Relaxed structures from a DFT study of S substituting for Al at the coincidence interface of NiAl(110) with O-terminated α-quartz SiO2(0001)

They can include metastable forms and reference structures, such as a clean host or a free molecule. Learned potentials proposed many of the starting structures, and made any amorphous part.

A periodic cell (Al91Ni92O96SSi40), relaxed in r2SCAN with the first 54 atoms held:
320
Lattice="8.5906 0 0 0 20.2483 0 -0.2055 -1.1179 22.9978" pbc="T T T"
Al 0.323 1.729 0.011
Al 5.979 9.548 0.025
Al 0.394 13.598 -0.001
Ni 4.376 11.595 0.145
Ni 4.623 15.631 0.084
Ni 7.573 15.771 0.084
Al 6.074 5.73 0.183
Ni 1.766 19.882 0.2
Ni 4.412 19.917 0.238
Ni 7.407 20.069 0.189
Ni 7.306 3.6 0.286
Ni 2.131 4.267 0.263
Ni 1.568 7.398 0.301
Ni 7.726 11.599 0.334
Ni 4.506 3.777 0.377
Ni 7.671 7.635 0.387
Ni 3.167 9.546 0.438
Ni 1.755 11.624 0.533
O 2.204 10.683 20.132
Si 1.721 12.199 20.113
Si 6.151 -0.818 20.418
Si 1.805 7.101 20.401
Si 5.924 9.851 20.381
Si 6.051 14.707 20.443
Si 1.688 17.089 20.406
Si 5.831 4.633 20.533
Si 1.35 2.234 20.606
O 5.475 0.411 21.19
O 1.165 8.38 21.202
O 6.087 8.532 21.294
O 2.344 15.921 21.348
O 1.01 3.581 21.419
O 5.422 11.062 21.354
O 6.557 13.489 21.383
O 5.229 15.69 21.448
O 6.41 18.176 21.432
O 2.326 6.003 21.451
Al 2.36 9.73 21.535
O 0.728 17.831 21.503
O 6.87 3.853 21.569
O 1.46 12.817 21.64
O 1.416 0.973 21.668
O 4.889 5.296 21.715
Al -0.101 4.444 22.546
Al 3.287 5 22.596
Al 5.874 12.322 22.563
Al 5.809 16.915 22.613
Al 5.644 0.659 22.918
Al 0.334 8.46 22.94
Al 3.006 16.685 22.894
Al 0.069 16.781 22.876
Al 2.833 0.674 22.972
Al 2.891 12.56 22.989
Ni 1.487 14.754 22.977
Ni 4.699 13.734 1.821
Ni 4.66 17.796 1.835
Ni 7.373 17.815 1.769
Ni 7.427 13.74 1.915
Al 3.176 15.752 1.938
Ni 1.738 17.773 1.905
Ni 7.425 1.654 2.01
Al 0.365 3.659 2.035
Al 0.327 15.743 1.964
Al 6.056 15.765 1.973
Al 0.269 19.826 2.045
Ni 1.721 1.564 2.063
Ni 4.568 1.614 2.075
Ni 4.502 5.676 2.071
Ni 7.559 5.654 2.065
Al 3.204 7.736 2.055
Al 6.014 7.652 2.087
Ni 7.486 9.666 2.053
Al 6.048 11.713 2.059
Ni 1.759 13.713 2.09
Al 3.124 19.821 2.122
Al 6.002 19.869 2.059
Al 6.003 3.665 2.204
Ni 1.771 5.706 2.184
Ni 4.727 9.71 2.182
Al 3.269 11.691 2.24
Al 3.118 3.598 2.251
Al 0.374 7.7 2.267
Ni 1.694 9.723 2.31
Al 0.289 11.723 2.309
Ni 1.753 15.763 3.945
Al 0.267 17.781 3.917
Al 3.187 17.783 3.941
Al 6.031 13.759 4.034
Ni 4.62 15.784 3.978
Ni 7.453 15.766 3.992
Al 6.035 17.803 3.958
Al 0.284 1.602 4.092
Al 3.14 1.59 4.136
Al 6.036 1.606 4.11
Ni 7.5 3.627 4.113
Al 6.038 5.641 4.109
Al 0.325 5.651 4.146
Ni 4.614 7.662 4.086
Ni 7.45 7.659 4.115
Al 0.299 13.764 4.093
Al 3.221 13.759 4.067
Ni 1.686 19.815 4.075
Ni 4.599 19.818 4.06
Ni 7.457 19.826 4.061
Ni 1.689 3.621 4.184
Ni 4.591 3.619 4.171
Al 3.17 5.649 4.168
Ni 1.808 7.684 4.167
Al 0.295 9.707 4.21
Al 3.217 9.701 4.19
Al 6.078 9.698 4.151
Ni 1.783 11.727 4.226
Ni 4.663 11.722 4.191
Ni 7.429 11.758 4.193
Ni 1.72 17.806 5.887
Al 0.35 15.767 6.027
Al 3.139 15.777 6.024
Al 6.026 15.784 6.032
Ni 4.574 17.819 6.002
Ni 7.477 17.781 5.974
Ni 4.606 1.626 6.14
Ni 7.495 5.656 6.134
Al 6.04 7.652 6.125
Ni 1.765 13.742 6.125
Ni 4.608 13.763 6.137
Ni 7.469 13.769 6.135
Al 0.29 19.826 6.107
Al 3.134 19.841 6.077
Al 6.033 19.829 6.078
Ni 1.68 1.597 6.18
Ni 7.484 1.598 6.177
Al 0.307 3.638 6.218
Al 3.126 3.624 6.179
Al 6.073 3.616 6.177
Ni 4.611 5.607 6.158
Ni 1.729 5.673 6.191
Al 0.325 7.686 6.16
Al 3.207 7.667 6.164
Ni 1.754 9.714 6.208
Ni 4.64 9.691 6.184
Ni 7.492 9.71 6.174
Al 0.327 11.733 6.219
Al 3.205 11.733 6.208
Al 6.056 11.749 6.201
Al 0.347 17.8 7.939
Ni 4.47 15.825 8.033
Ni 7.579 15.788 8.01
Al 3.07 17.829 7.955
Al 6.027 17.787 7.971
Ni 4.547 19.806 8.048
Al 6.036 1.547 8.148
Al 3.151 1.601 8.105
Ni 4.553 3.621 8.149
Al 6.104 5.636 8.108
Ni 7.458 7.684 8.12
Al 6.072 9.662 8.104
Al 0.348 13.76 8.137
Ni 7.468 19.818 8.133
Ni 1.711 -0.39 8.216
Al 0.286 1.601 8.243
Al 0.288 5.701 8.219
Al 3.166 5.651 8.18
Ni 1.8 7.689 8.153
Ni 4.63 7.655 8.168
Al 0.312 9.681 8.239
Al 3.229 9.686 8.156
Ni 4.613 11.751 8.24
Al 3.204 13.768 8.187
Al 5.978 13.895 8.153
Ni 1.767 15.751 8.247
Ni 7.55 3.624 8.271
Ni 1.726 3.651 8.328
Ni 1.817 11.737 8.303
Ni 7.503 11.735 8.259
Ni 6.067 15.855 9.827
Ni 4.524 17.757 9.756
Ni 7.489 17.848 9.781
S 6.042 11.648 9.946
Ni 7.448 13.735 9.933
Ni 4.56 1.595 9.996
Ni 1.719 5.716 10.05
Ni 4.716 5.712 9.971
Ni 1.868 9.691 10.014
Ni 4.692 9.703 10.023
Ni 1.645 17.823 9.953
Ni 1.845 1.594 10.056
Ni 7.357 1.642 10.133
Al 5.981 3.612 10.082
Ni 0.29 7.732 10.07
Ni 7.337 9.777 10.121
Ni 1.739 13.768 10.056
Ni 7.435 5.613 10.156
Al 6.147 7.7 10.215
Ni 5.91 19.732 10.166
Al 0.42 11.797 10.331
Al 0.178 15.833 10.292
Al 3.281 -0.499 10.413
Al 0.13 -0.369 10.354
Al 3.22 7.673 10.406
Al 3.238 11.7 10.408
Al 3.216 15.869 10.414
Al 3.249 3.705 10.488
Al 0.393 3.58 10.604
Al 6.016 17.588 11.638
O 8.173 11.005 11.656
O 4.007 12.315 11.845
O 3.018 14.697 11.755
O 0.104 15.349 11.999
Al 5.527 0.859 12.095
Al 1.015 7.921 12.242
Al 1.334 18.355 12.196
O 0.309 -0.415 12.314
O 0.66 4.133 12.314
O 3.627 4.148 12.264
Al 5.296 5.371 12.296
O 7.104 5.55 12.3
O 2.843 7.859 12.258
O 4.63 17.182 12.647
O 2.881 19.176 12.574
O 7.084 1.435 12.667
Si 3.711 13.593 12.767
O 7.252 17.454 12.859
O 4.416 1.706 13.123
Si 8.372 5.133 13.193
O 5.039 6.806 13.204
Si 8.347 10.555 13.2
Si 8.159 16.205 13.222
O 0.691 9.261 13.273
Si 8.261 0.648 13.396
Si 4.008 18.397 13.443
Si 3.997 3.165 13.51
Si 3.868 7.796 13.544
O 5.021 14.295 13.49
O 0.668 6.536 13.702
O 0.973 17.201 13.686
O 5.206 19.503 13.746
O 6.897 10.211 13.829
O 5.301 4.147 13.942
O 0.77 1.686 13.953
O 4.447 9.245 13.954
O 0.382 11.847 13.965
O 2.779 13.012 13.991
O 7.471 15.234 14.317
O 7.801 4.548 14.608
O 7.64 -0.193 14.656
O 2.921 3.066 14.707
Si 6.009 14.611 14.742
O 2.999 7.18 14.763
Si 5.773 9.629 14.806
O 3.299 17.831 14.791
Si 1.683 12.191 14.858
Si 6.141 -0.601 15.1
Si 1.814 17.308 15.139
Si 1.727 2.073 15.189
Si 6.318 4.378 15.228
Si 1.477 6.921 15.176
O 2.087 10.766 15.548
O 6.253 13.231 15.535
O 6.294 8.299 15.589
O 1.681 15.827 15.69
O 2.209 0.659 15.805
O 5.395 15.691 15.797
O 0.963 8.268 15.903
O 5.38 10.748 15.892
O 6.107 18.246 15.856
O 5.459 0.552 15.99
O 5.849 5.69 16.021
O 6.218 3.074 16.139
O 1.428 5.621 16.115
O 1.311 13.194 16.069
O 1.176 18.425 16.102
O 0.993 2.948 16.34
Si 1.562 9.638 16.596
Si 5.757 12.136 16.61
Si 6.066 7.153 16.696
Si 1.698 -0.467 16.849
Si 1.518 14.621 16.764
Si 5.716 16.956 16.75
Si 5.67 1.805 16.974
Si 1.249 4.348 17.106
O 4.418 12.625 17.374
O 2.848 9.227 17.471
O 0.371 10.223 17.524
O 4.248 2.184 17.645
O 7.399 7.047 17.614
O 4.78 7.465 17.613
O 2.87 14.708 17.644
O 0.164 14.827 17.612
O 4.367 17.222 17.613
O 0.436 0.091 17.666
O 6.943 11.923 17.669
O 7.007 16.756 17.707
O 2.963 -0.798 17.779
O 2.585 4.213 18.041
O -0.105 4.625 17.958
O 6.753 1.423 18.085
Si 3.858 13.703 18.433
Si 3.886 8.515 18.46
Si 8.058 11.135 18.512
Si 8.11 15.952 18.561
Si 3.861 18.399 18.61
Si 7.959 5.979 18.684
Si 8.044 0.745 18.755
Si 3.607 3.162 18.757
O 0.788 16.809 19.091
O 4.829 9.591 19.199
O 0.372 12.284 19.234
O 5.125 14.398 19.15
O 5.208 19.071 19.155
O 0.655 6.568 19.427
O 0.204 1.943 19.526
O 4.858 3.876 19.507
O 3.072 7.672 19.582
O 7.33 10.228 19.64
O 2.95 13.077 19.589
O 6.749 5.647 19.7
O 7.596 -0.402 19.79
O 2.78 2.322 19.856
O 7.409 15.372 19.882
O 2.969 17.911 19.857

A periodic cell (Al91Ni92O96SSi40), relaxed in r2SCAN with the first 54 atoms held:
320
Lattice="8.5906 0 0 0 20.2483 0 -0.2055 -1.1179 22.9978" pbc="T T T"
Al 0.323 1.729 0.011
Al 5.979 9.548 0.025
Al 0.394 13.598 -0.001
Ni 4.376 11.595 0.145
Ni 4.623 15.631 0.084
Ni 7.573 15.771 0.084
Al 6.074 5.73 0.183
Ni 1.766 19.882 0.2
Ni 4.412 19.917 0.238
Ni 7.407 20.069 0.189
Ni 7.306 3.6 0.286
Ni 2.131 4.267 0.263
Ni 1.568 7.398 0.301
Ni 7.726 11.599 0.334
Ni 4.506 3.777 0.377
Ni 7.671 7.635 0.387
Ni 3.167 9.546 0.438
Ni 1.755 11.624 0.533
O 2.204 10.683 20.132
Si 1.721 12.199 20.113
Si 6.151 -0.818 20.418
Si 1.805 7.101 20.401
Si 5.924 9.851 20.381
Si 6.051 14.707 20.443
Si 1.688 17.089 20.406
Si 5.831 4.633 20.533
Si 1.35 2.234 20.606
O 5.475 0.411 21.19
O 1.165 8.38 21.202
O 6.087 8.532 21.294
O 2.344 15.921 21.348
O 1.01 3.581 21.419
O 5.422 11.062 21.354
O 6.557 13.489 21.383
O 5.229 15.69 21.448
O 6.41 18.176 21.432
O 2.326 6.003 21.451
Al 2.36 9.73 21.535
O 0.728 17.831 21.503
O 6.87 3.853 21.569
O 1.46 12.817 21.64
O 1.416 0.973 21.668
O 4.889 5.296 21.715
Al -0.101 4.444 22.546
Al 3.287 5 22.596
Al 5.874 12.322 22.563
Al 5.809 16.915 22.613
Al 5.644 0.659 22.918
Al 0.334 8.46 22.94
Al 3.006 16.685 22.894
Al 0.069 16.781 22.876
Al 2.833 0.674 22.972
Al 2.891 12.56 22.989
Ni 1.487 14.754 22.977
Ni 4.702 13.734 1.822
Ni 4.662 17.794 1.832
Ni 7.375 17.818 1.771
Ni 7.426 13.739 1.918
Al 3.177 15.745 1.942
Ni 1.738 17.77 1.901
Ni 7.425 1.653 2.013
Al 0.363 3.654 2.049
Al 0.327 15.737 1.968
Al 6.059 15.762 1.979
Al 0.271 19.826 2.041
Ni 1.723 1.563 2.071
Ni 4.566 1.613 2.084
Ni 4.493 5.673 2.067
Ni 7.56 5.651 2.066
Al 6.006 7.649 2.079
Al 3.2 7.736 2.051
Ni 7.482 9.659 2.057
Al 6.048 11.712 2.069
Ni 1.757 13.708 2.097
Al 3.124 19.819 2.118
Al 6.002 19.868 2.057
Al 6.004 3.661 2.213
Ni 1.773 5.701 2.187
Ni 4.722 9.71 2.186
Al 3.271 11.692 2.249
Al 3.115 3.595 2.267
Al 0.377 7.698 2.263
Ni 1.692 9.724 2.308
Al 0.284 11.72 2.318
Al 0.272 17.771 3.912
Al 3.187 17.773 3.931
Al 6.034 13.75 4.048
Ni 1.753 15.75 3.953
Ni 4.623 15.775 3.987
Ni 7.459 15.756 4.008
Al 6.042 17.788 3.955
Al 0.284 1.599 4.104
Al 6.035 1.598 4.116
Ni 7.493 3.623 4.146
Al 0.325 5.643 4.142
Al 6.032 5.639 4.103
Ni 4.606 7.656 4.073
Ni 7.444 7.652 4.094
Al 3.222 13.748 4.078
Al 0.299 13.752 4.111
Ni 1.69 19.814 4.065
Ni 4.599 19.803 4.05
Ni 7.461 19.815 4.052
Al 3.145 1.589 4.159
Ni 1.686 3.611 4.223
Ni 4.597 3.611 4.197
Al 3.168 5.638 4.182
Ni 1.806 7.681 4.163
Al 0.293 9.702 4.211
Al 3.214 9.698 4.194
Al 6.069 9.694 4.153
Ni 1.778 11.718 4.237
Ni 4.665 11.714 4.218
Ni 7.426 11.745 4.223
Ni 1.725 17.799 5.873
Al 0.364 15.747 6.044
Al 3.14 15.758 6.033
Ni 4.572 17.792 5.981
Ni 7.497 17.751 5.977
Ni 7.489 5.675 6.108
Al 0.324 7.685 6.149
Al 6.036 7.673 6.109
Ni 1.773 13.718 6.149
Al 6.035 15.757 6.051
Al 0.299 19.812 6.092
Al 3.132 19.836 6.064
Al 6.042 19.795 6.053
Ni 1.672 1.61 6.215
Ni 4.636 1.61 6.172
Ni 7.468 1.568 6.181
Al 3.153 3.615 6.223
Al 6.076 3.605 6.214
Ni 1.702 5.649 6.192
Ni 4.632 5.613 6.164
Al 3.195 7.663 6.153
Ni 1.756 9.719 6.214
Ni 4.634 9.694 6.208
Ni 7.468 9.706 6.165
Al 0.302 11.73 6.242
Al 3.21 11.722 6.218
Al 6.055 11.748 6.244
Ni 4.614 13.748 6.158
Ni 7.47 13.753 6.178
Al 0.267 3.63 6.279
Al 3.082 17.808 7.938
Ni 4.482 15.793 8.034
Ni 7.599 15.764 8.029
Al 0.373 17.77 7.954
Al 6.029 17.753 7.958
Ni 4.564 19.769 7.992
Al 3.169 1.591 8.125
Al 3.166 5.647 8.133
Al 6.111 5.696 8.077
Ni 1.79 7.688 8.141
Ni 4.62 7.677 8.127
Ni 7.456 7.71 8.092
Ni 7.486 19.751 8.089
Ni 1.697 -0.384 8.19
Al 6.069 1.447 8.199
Al 0.265 5.691 8.241
Al 0.295 9.708 8.188
Al 3.196 9.683 8.195
Al 6.079 9.714 8.16
Al 0.374 13.736 8.164
Al 3.219 13.727 8.202
Al 5.968 13.84 8.246
Al 0.249 1.59 8.27
Ni 1.705 3.639 8.32
Ni 4.639 3.619 8.28
Ni 1.804 11.727 8.267
Ni 4.635 11.712 8.266
Ni 1.792 15.712 8.297
Ni 7.403 11.789 8.354
Ni 7.477 3.604 8.485
Ni 6.079 15.854 9.842
Ni 4.538 17.757 9.755
Ni 7.477 17.841 9.781
Ni 4.683 5.726 9.944
Ni 4.564 1.631 10.032
Ni 1.797 5.681 10.018
Ni 1.705 9.687 10.047
Ni 4.698 9.658 10.014
Ni 7.501 13.823 9.955
Ni 1.713 17.835 9.96
Ni 1.822 1.618 10.063
S 5.921 3.587 10.121
Ni 0.284 7.605 10.06
Ni 7.464 9.62 10.085
Ni 1.805 13.655 10.117
Ni 5.913 19.735 10.142
Al 3.297 -0.445 10.193
Ni 7.356 5.557 10.163
Al 6.11 7.677 10.209
Al 0.124 -0.373 10.321
Ni 7.423 1.728 10.281
Al 0.313 11.755 10.327
Al 0.253 15.893 10.301
Al 3.188 7.681 10.407
Al 3.255 11.607 10.352
Al 3.293 15.82 10.362
Al 3.207 3.698 10.467
Al 6.046 11.744 10.571
Al 0.501 3.624 10.67
O 4.567 12.349 11.629
O 7.639 11.31 11.702
O 3.152 14.542 11.655
Al 6.01 17.551 11.655
O 0.169 15.337 11.991
Al 5.484 0.665 12.157
O 3.748 4.12 12.201
Al 0.953 8.047 12.184
Al 1.395 18.381 12.191
O 0.299 -0.439 12.274
Al 5.256 5.381 12.283
O 7.056 5.511 12.267
O 2.783 7.944 12.278
O 0.675 4.197 12.373
O 7.083 1.388 12.519
O 4.598 17.183 12.649
Si 3.944 13.514 12.652
O 2.821 19.186 12.813
O 7.223 17.373 12.899
O 4.468 1.689 13.119
O 0.495 9.44 13.087
Si 8.335 5.198 13.194
O 4.985 6.811 13.196
Si 8.162 10.731 13.178
Si 8.209 16.175 13.225
Si 8.261 0.651 13.325
Si 4.046 3.148 13.486
Si 3.83 7.822 13.539
O 5.127 14.282 13.473
Si 3.997 18.364 13.51
O 0.597 6.627 13.692
O 2.958 12.723 13.707
O 0.998 17.193 13.673
O 5.227 19.487 13.741
O 0.406 11.967 13.828
O 0.753 1.697 13.899
O 5.296 4.156 13.967
O 4.436 9.259 13.976
O 6.828 10.384 13.997
O 7.567 15.164 14.327
O 7.625 -0.142 14.609
O 2.906 3.086 14.619
O 7.775 4.627 14.618
Si 1.764 12.181 14.69
O 2.963 7.207 14.759
Si 6.093 14.586 14.755
Si 5.719 9.646 14.886
O 3.368 17.744 14.881
Si 6.159 -0.59 15.104
Si 1.712 2.109 15.13
Si 1.821 17.352 15.133
Si 6.306 4.401 15.248
Si 1.435 6.958 15.155
O 2.044 10.77 15.459
O 6.243 13.182 15.534
O 6.292 8.3 15.592
O 1.62 15.912 15.749
O 2.22 0.73 15.8
O 0.925 8.325 15.846
O 1.513 13.291 15.837
O 5.463 15.686 15.771
O 6.147 18.261 15.867
O 5.462 0.564 15.976
O 5.291 10.712 16.01
O 1.169 18.525 16.011
O 6.241 3.082 16.143
O 1.397 5.671 16.11
O 5.812 5.697 16.053
O 0.975 3.001 16.264
Si 1.544 9.674 16.557
Si 5.729 12.126 16.647
Si 6.052 7.163 16.711
Si 1.554 14.63 16.718
Si 5.771 16.947 16.741
Si 1.726 -0.422 16.821
Si 5.683 1.812 16.97
Si 1.239 4.373 17.075
O 2.827 9.261 17.44
O 4.396 12.647 17.385
O 0.365 10.272 17.489
O 4.263 2.194 17.64
O 7.391 7.056 17.621
O 4.762 7.504 17.606
O 0.199 14.72 17.595
O 2.885 14.733 17.623
O 4.437 17.196 17.629
O 3.003 -0.83 17.705
O 0.487 0.109 17.689
O 6.926 11.938 17.695
O 7.086 16.708 17.655
O -0.108 4.631 17.944
O 2.581 4.212 18
O 6.771 1.407 18.065
Si 3.861 8.551 18.449
Si 3.847 13.729 18.439
Si 8.05 11.14 18.517
Si 8.151 15.876 18.534
Si 3.878 18.386 18.588
Si 3.603 3.173 18.741
Si 7.957 5.98 18.683
Si 8.057 0.742 18.759
O 0.814 16.739 19.085
O 4.814 9.61 19.203
O 0.365 12.28 19.244
O 5.115 14.409 19.156
O 5.205 19.078 19.155
O 0.655 6.563 19.428
O 0.189 1.949 19.54
O 4.845 3.891 19.503
O 3.05 7.692 19.56
O 7.33 10.208 19.625
O 2.926 13.099 19.579
O 6.748 5.644 19.695
O 7.596 -0.411 19.781
O 2.767 2.329 19.832
O 7.412 15.335 19.849
O 2.953 17.917 19.821

A periodic cell (Al91Ni92O96SSi40), relaxed in r2SCAN with the first 54 atoms held:
320
Lattice="8.5906 0 0 0 20.2483 0 -0.2055 -1.1179 22.9978" pbc="T T T"
Al 0.323 1.729 0.011
Al 5.979 9.548 0.025
Al 0.394 13.598 -0.001
Ni 4.376 11.595 0.145
Ni 4.623 15.631 0.084
Ni 7.573 15.771 0.084
Al 6.074 5.73 0.183
Ni 1.766 19.882 0.2
Ni 4.412 19.917 0.238
Ni 7.407 20.069 0.189
Ni 7.306 3.6 0.286
Ni 2.131 4.267 0.263
Ni 1.568 7.398 0.301
Ni 7.726 11.599 0.334
Ni 4.506 3.777 0.377
Ni 7.671 7.635 0.387
Ni 3.167 9.546 0.438
Ni 1.755 11.624 0.533
O 2.204 10.683 20.132
Si 1.721 12.199 20.113
Si 6.151 -0.818 20.418
Si 1.805 7.101 20.401
Si 5.924 9.851 20.381
Si 6.051 14.707 20.443
Si 1.688 17.089 20.406
Si 5.831 4.633 20.533
Si 1.35 2.234 20.606
O 5.475 0.411 21.19
O 1.165 8.38 21.202
O 6.087 8.532 21.294
O 2.344 15.921 21.348
O 1.01 3.581 21.419
O 5.422 11.062 21.354
O 6.557 13.489 21.383
O 5.229 15.69 21.448
O 6.41 18.176 21.432
O 2.326 6.003 21.451
Al 2.36 9.73 21.535
O 0.728 17.831 21.503
O 6.87 3.853 21.569
O 1.46 12.817 21.64
O 1.416 0.973 21.668
O 4.889 5.296 21.715
Al -0.101 4.444 22.546
Al 3.287 5 22.596
Al 5.874 12.322 22.563
Al 5.809 16.915 22.613
Al 5.644 0.659 22.918
Al 0.334 8.46 22.94
Al 3.006 16.685 22.894
Al 0.069 16.781 22.876
Al 2.833 0.674 22.972
Al 2.891 12.56 22.989
Ni 1.487 14.754 22.977
Ni 4.699 13.741 1.824
Ni 4.664 17.799 1.836
Ni 7.376 17.82 1.771
Ni 7.426 13.745 1.908
Al 3.183 15.754 1.944
Ni 1.744 17.775 1.901
Ni 1.726 1.564 2.05
Ni 7.42 1.66 1.988
Al 0.365 3.666 2.02
Al 0.329 15.743 1.968
Al 6.061 15.769 1.982
Al 0.27 19.83 2.034
Ni 4.568 1.622 2.053
Ni 4.495 5.683 2.061
Ni 7.563 5.663 2.057
Al 3.199 7.748 2.057
Al 6.009 7.663 2.082
Ni 7.482 9.676 2.055
Al 6.051 11.724 2.078
Ni 1.765 13.716 2.105
Al 3.129 19.82 2.117
Al 6.003 19.871 2.051
Al 3.116 3.607 2.241
Al 6.005 3.678 2.194
Ni 1.764 5.715 2.178
Ni 4.721 9.729 2.193
Al 0.373 7.721 2.266
Ni 1.696 9.742 2.318
Al 0.284 11.735 2.329
Al 3.271 11.71 2.262
Ni 1.763 15.787 3.944
Al 0.271 17.787 3.91
Al 3.202 17.789 3.948
Al 6.043 13.767 4.045
Ni 4.629 15.778 3.994
Ni 7.469 15.765 4.008
Al 6.044 17.796 3.962
Ni 7.458 19.821 4.043
Al 0.281 1.616 4.052
Al 3.146 1.602 4.102
Al 6.039 1.617 4.077
Ni 4.591 3.635 4.145
Ni 7.5 3.645 4.094
Al 0.313 5.677 4.136
Al 6.039 5.665 4.098
Ni 4.613 7.678 4.08
Ni 7.44 7.687 4.108
Al 0.324 13.775 4.119
Al 3.209 13.767 4.105
Ni 1.687 19.829 4.052
Ni 4.615 19.815 4.051
Ni 1.682 3.646 4.153
Al 3.166 5.673 4.154
Ni 1.8 7.707 4.165
Al 0.288 9.732 4.222
Al 3.22 9.724 4.2
Al 6.069 9.723 4.164
Ni 4.674 11.737 4.244
Ni 1.78 11.743 4.269
Ni 7.427 11.772 4.253
Ni 1.712 17.84 5.872
Al 0.379 15.792 6.048
Al 3.135 15.796 6.035
Ni 4.618 17.825 6.022
Ni 7.493 17.794 5.984
Al 3.142 19.853 6.041
Ni 1.683 1.628 6.112
Ni 4.604 1.648 6.084
Ni 7.495 1.636 6.12
Al 3.124 3.658 6.131
Al 6.067 3.652 6.139
Ni 4.612 5.654 6.142
Ni 7.489 5.693 6.143
Al 0.307 7.724 6.149
Al 3.202 7.707 6.149
Al 6.03 7.692 6.127
Ni 4.595 13.805 6.12
Ni 7.539 13.816 6.124
Al 6.059 15.77 6.066
Al 0.29 19.848 6.074
Al 6.058 19.851 6.054
Al 0.307 3.676 6.178
Ni 1.714 5.711 6.168
Ni 1.765 9.749 6.205
Ni 4.638 9.732 6.217
Ni 7.448 9.759 6.186
Ni 1.749 13.749 6.243
Al 0.308 11.767 6.282
Al 3.219 11.764 6.258
Al 6.059 11.849 6.317
Al 3.064 17.823 7.913
Ni 4.568 -0.386 7.986
Al 3.144 1.633 8.034
Ni 4.554 15.884 7.962
Ni 7.582 15.871 8.006
Al 0.387 17.83 7.959
Al 6.084 17.88 8.022
Ni 7.517 -0.346 8.115
Al 6.045 1.595 8.069
Ni 4.544 3.656 8.095
Al 3.158 5.684 8.121
Al 6.074 5.671 8.102
Ni 1.788 7.729 8.121
Ni 7.442 7.694 8.108
Ni 6.147 13.788 8.139
Ni 1.704 -0.369 8.156
Al 0.306 1.659 8.164
Ni 7.54 3.668 8.212
Al 0.286 5.726 8.22
Ni 4.592 7.695 8.157
Al 0.304 9.723 8.172
Al 3.175 9.739 8.201
Al 6.056 9.698 8.175
Al 3.262 13.775 8.212
Ni 1.732 3.681 8.252
Ni 4.643 11.689 8.335
Ni 1.802 11.827 8.33
Al 0.194 13.768 8.315
Ni 1.744 15.713 8.254
Ni 7.41 11.704 8.406
S 4.98 14.502 9.743
Ni 4.44 17.887 9.723
Ni 7.633 18.021 9.829
Ni 4.581 1.688 9.897
Ni 6.127 16.2 9.884
Ni 1.823 1.678 9.995
Ni 7.383 1.705 10.033
Al 5.975 3.659 10.037
Ni 1.79 5.665 10.01
Ni 4.642 5.731 9.957
Ni 4.645 9.613 10.041
Ni 7.487 9.566 10.047
Ni 1.782 17.847 10.032
Ni 5.927 -0.449 10.132
Ni 7.391 5.622 10.136
Ni 0.322 7.625 10.055
Ni 1.679 9.7 10.062
Al 3.272 -0.337 10.153
Al 6.074 7.673 10.234
Ni 1.825 13.709 10.154
Al 0.241 15.967 10.234
Al 0.308 11.72 10.331
Al 0.221 -0.227 10.364
Al 3.103 7.686 10.449
Al 3.209 11.583 10.419
Al 3.248 3.71 10.48
Al 0.386 3.626 10.603
Al 5.979 11.535 10.658
Al 3.377 16.252 11.144
O 7.583 11.599 11.741
O 4.474 12.345 11.689
Al 5.964 17.823 11.657
Al 5.581 1.082 11.93
O 3.021 14.627 11.896
O -0.03 15.337 11.861
Al 0.877 8.108 12.204
Al 1.276 18.398 12.246
O 0.225 -0.396 12.299
O 3.634 4.108 12.264
O 0.629 4.205 12.308
Al 5.225 5.369 12.288
O 7.033 5.583 12.303
O 2.699 7.979 12.325
O 4.373 17.158 12.486
O 7.08 1.522 12.71
Si 3.859 13.495 12.744
O 7.025 17.308 12.942
O 0.357 9.528 13.032
O 4.444 1.666 13.114
O 4.924 6.827 13.146
O 2.639 19.107 13.066
Si 8.319 5.19 13.18
Si 8.06 10.843 13.171
Si 8.064 16.123 13.156
Si 8.207 0.654 13.415
Si 4.004 3.123 13.511
O 5.057 14.252 13.544
Si 3.773 7.813 13.557
Si 3.857 18.245 13.6
O 0.574 6.618 13.704
O 0.847 17.103 13.655
O 2.902 12.668 13.782
O 5.278 4.142 13.949
O 6.699 10.447 13.928
O 0.329 11.994 13.922
O 5.132 19.203 13.883
O 0.75 1.636 13.999
O 4.372 9.243 14.023
O 7.524 15.072 14.265
O 7.562 -0.24 14.62
O 7.778 4.572 14.596
O 2.916 3.039 14.694
O 2.95 7.152 14.782
Si 1.71 12.133 14.758
Si 6.072 14.542 14.785
Si 5.681 9.646 14.88
O 3.284 17.388 14.86
Si 6.096 -0.668 15.145
Si 1.692 17.227 15.116
Si 1.724 2.06 15.203
Si 6.303 4.381 15.223
Si 1.417 6.908 15.165
O 2.001 10.699 15.459
O 6.31 8.306 15.559
O 6.236 13.146 15.568
O 5.498 15.672 15.795
O 1.387 15.834 15.795
O 5.418 0.56 15.937
O 2.257 0.691 15.862
O 0.906 8.274 15.86
O 1.494 13.203 15.943
O 1.167 18.491 15.947
O 5.828 5.703 16.005
O 5.282 10.679 16.045
O 6.211 3.082 16.144
O 1.376 5.617 16.113
O 6.159 18.271 16.054
O 0.975 2.948 16.333
Si 1.52 9.619 16.575
Si 6.065 7.161 16.679
Si 5.717 12.093 16.68
Si 1.741 -0.501 16.815
Si 1.516 14.568 16.777
Si 5.8 16.896 16.813
Si 5.683 1.782 16.949
Si 1.238 4.339 17.107
O 4.385 12.623 17.409
O 2.813 9.228 17.452
O 0.348 10.232 17.505
O 7.395 7.037 17.601
O 4.778 7.508 17.581
O 2.904 14.74 17.588
O 0.526 0.017 17.725
O 4.285 2.156 17.673
O 6.915 11.911 17.723
O 0.22 14.604 17.738
O 7.137 16.621 17.67
O 4.483 17.088 17.737
O 3.029 19.286 17.652
O 6.817 1.358 17.995
O 2.597 4.196 18.012
O -0.102 4.615 17.981
Si 3.87 8.533 18.446
Si 3.846 13.737 18.435
Si 8.05 11.116 18.532
Si 8.181 15.826 18.587
Si 3.9 18.329 18.61
Si 8.082 0.711 18.743
Si 7.956 5.978 18.685
Si 3.617 3.153 18.751
O 5.128 14.403 19.149
O 0.84 16.724 19.08
O 4.816 9.602 19.2
O 5.205 19.077 19.156
O 0.36 12.255 19.257
O 0.651 6.578 19.424
O 0.208 1.93 19.519
O 4.857 3.882 19.504
O 3.063 7.673 19.562
O 7.338 10.186 19.643
O 2.903 13.125 19.57
O 6.744 5.654 19.701
O 7.597 -0.409 19.791
O 2.778 2.326 19.852
O 7.425 15.357 19.916
O 2.958 17.929 19.854
